Relaxed structures: Fm-3m Fe3Al(110) on I41md TaAs(001)

3 cells of Fe3Al(110) on 6 of TaAs(001), with [1-1-2] along [010]; the film is strained by +3.5% and −2.5% in the plane and −0.5% along its normal. The learned potential PET-MAD placed the film on the substrate, for up to three pairs of terminations. DFT then relaxed up to 6 Å on each side of the interface, with the rest of the substrate held and the rest of the film rigid, and the same atoms of each slab alone.

The interface (18 Al, 24 As, 54 Fe and 24 Ta atoms), relaxed in r2SCAN+rVV10:
120
Lattice="6.8749 0 0 0 10.3123 0 0 0 35.84" pbc="T T F"
As 0.003 1.709 6.881
As 3.441 1.709 6.881
As 0.003 5.146 6.881
As 3.441 5.146 6.881
As 0.003 8.584 6.881
As 3.441 8.584 6.881
Ta 1.725 3.426 7.839
Ta 5.163 3.426 7.839
Ta 1.725 6.864 7.839
Ta 5.163 6.864 7.839
Ta 1.725 10.301 7.839
Ta 5.163 10.301 7.839
As 0.004 3.435 9.844
As 3.442 3.435 9.844
As 0.004 6.873 9.844
As 3.442 6.873 9.844
As 0.004 10.31 9.844
As 3.442 10.31 9.844
Ta 1.722 1.717 10.826
Ta 5.16 1.717 10.826
Ta 1.722 5.155 10.826
Ta 5.16 5.155 10.826
Ta 1.722 8.592 10.826
Ta 5.16 8.592 10.826
As 1.724 0.01 12.782
As 5.156 0.009 12.779
As 1.726 3.425 12.779
As 5.157 3.424 12.782
As 1.723 6.873 12.764
As 5.158 6.873 12.763
Ta 0.003 5.151 13.713
Ta 3.44 5.163 13.737
Ta 0.004 8.595 13.713
Ta 3.442 8.584 13.737
Ta 0.003 1.717 13.783
Ta 3.441 1.717 13.771
As 1.684 5.138 15.686
As 5.197 5.163 15.676
As 1.681 8.582 15.675
As 5.199 8.609 15.685
As 5.131 1.685 15.773
As 1.749 1.75 15.773
Ta 3.441 6.874 16.508
Ta 0.053 0.012 16.7
Ta 6.829 3.424 16.7
Ta 3.484 3.517 16.669
Ta 0.003 6.872 16.698
Ta 3.397 10.228 16.665
Fe 4.888 5.648 18.438
Fe 1.983 8.117 18.427
Al 2.306 5.445 18.652
Al 4.57 8.315 18.653
Fe 4.583 0.749 18.787
Fe 2.287 2.708 18.796
Fe 2.171 0.171 18.973
Al 6.874 1.722 18.966
Fe 4.706 3.281 18.976
Fe 0.169 4.278 19.016
Fe 6.71 9.479 19.016
Fe 0.001 6.879 19.161
Fe 3.362 4.313 20.765
Fe 3.438 6.881 20.767
Fe 3.511 9.449 20.764
Al 3.438 1.724 20.867
Al 5.675 5.207 20.901
Al 1.201 8.55 20.9
Fe 5.716 0.1 21.049
Fe 1.131 0.835 21.008
Fe 5.744 2.611 21.008
Fe 1.2 5.927 20.967
Fe 5.676 7.831 20.965
Fe 1.158 3.347 21.053
Fe 4.543 6.105 22.926
Fe 2.333 7.656 22.926
Fe 4.549 0.927 22.986
Al 0.001 1.724 23.015
Fe 2.328 2.521 22.987
Fe 4.563 3.496 22.964
Fe 6.853 4.309 22.97
Al 2.322 5.068 22.974
Fe 0.001 6.88 22.982
Al 4.554 8.692 22.972
Fe 0.023 9.451 22.969
Fe 2.313 10.264 22.964
Fe 5.73 0.006 25.023
Fe 1.147 0.865 25.023
Al 3.439 1.724 25.023
Fe 5.73 2.584 25.023
Fe 1.147 3.443 25.023
Fe 3.439 4.303 25.023
Al 5.73 5.162 25.023
Fe 1.147 6.021 25.023
Fe 3.439 6.881 25.023
Fe 5.73 7.74 25.023
Al 1.147 8.599 25.023
Fe 3.439 9.459 25.023
Fe 2.293 0.006 27.047
Fe 4.585 0.865 27.047
Al 0.001 1.724 27.047
Fe 2.293 2.584 27.047
Fe 4.585 3.443 27.047
Fe 0.001 4.303 27.047
Al 2.293 5.162 27.047
Fe 4.585 6.021 27.047
Fe 0.001 6.881 27.047
Fe 2.293 7.74 27.047
Al 4.585 8.599 27.047
Fe 0.001 9.459 27.047
Fe 5.73 0.006 29.07
Fe 1.147 0.865 29.07
Al 3.439 1.724 29.07
Fe 5.73 2.584 29.07
Fe 1.147 3.443 29.07
Fe 3.439 4.303 29.07
Al 5.73 5.162 29.07
Fe 1.147 6.021 29.07
Fe 3.439 6.881 29.07
Fe 5.73 7.74 29.07
Al 1.147 8.599 29.07
Fe 3.439 9.459 29.07

The strained slab of Fm-3m Fe3Al(110) alone (18 Al and 54 Fe atoms), relaxed in r2SCAN+rVV10:
72
Lattice="6.8749 0 0 0 10.3123 0 0 0 24" pbc="T T F"
Fe 4.528 0.908 6.834
Al 6.872 1.729 6.807
Fe 2.342 2.55 6.834
Fe 6.82 4.346 6.834
Al 2.289 5.167 6.807
Fe 4.634 5.987 6.834
Fe 2.236 7.783 6.834
Al 4.581 8.604 6.807
Fe 0.051 9.425 6.834
Fe 2.288 0.01 7.036
Fe 4.579 3.447 7.036
Fe 6.871 6.885 7.036
Fe 5.726 0.011 8.907
Fe 1.129 0.88 8.914
Fe 5.741 2.58 8.914
Fe 1.143 3.448 8.907
Fe 3.421 4.317 8.914
Fe 1.157 6.018 8.914
Fe 3.434 6.886 8.907
Fe 5.712 7.755 8.914
Fe 3.449 9.455 8.914
Al 3.435 1.73 8.952
Al 5.726 5.167 8.952
Al 1.143 8.605 8.952
Fe 2.288 0.012 10.97
Fe 4.579 0.862 10.972
Al 6.871 1.73 10.959
Fe 2.289 2.599 10.972
Fe 4.58 3.449 10.97
Fe 6.87 4.299 10.972
Al 2.288 5.168 10.959
Fe 4.581 6.036 10.972
Fe 6.871 6.886 10.97
Fe 2.287 7.737 10.972
Al 4.58 8.605 10.959
Fe 6.873 9.473 10.972
Fe 5.725 0.013 13.012
Fe 1.142 0.872 13.012
Al 3.434 1.732 13.012
Fe 5.725 2.591 13.012
Fe 1.142 3.45 13.012
Fe 3.434 4.31 13.012
Al 5.725 5.169 13.012
Fe 1.142 6.029 13.012
Fe 3.434 6.888 13.012
Fe 5.725 7.747 13.012
Al 1.142 8.607 13.012
Fe 3.434 9.466 13.012
Fe 2.288 0.013 15.035
Fe 4.579 0.872 15.035
Al 6.871 1.732 15.035
Fe 2.288 2.591 15.035
Fe 4.579 3.45 15.035
Fe 6.871 4.31 15.035
Al 2.288 5.169 15.035
Fe 4.579 6.029 15.035
Fe 6.871 6.888 15.035
Fe 2.288 7.747 15.035
Al 4.579 8.607 15.035
Fe 6.871 9.466 15.035
Fe 5.725 0.013 17.058
Fe 1.142 0.872 17.058
Al 3.434 1.732 17.058
Fe 5.725 2.591 17.058
Fe 1.142 3.45 17.058
Fe 3.434 4.31 17.058
Al 5.725 5.169 17.058
Fe 1.142 6.029 17.058
Fe 3.434 6.888 17.058
Fe 5.725 7.747 17.058
Al 1.142 8.607 17.058
Fe 3.434 9.466 17.058
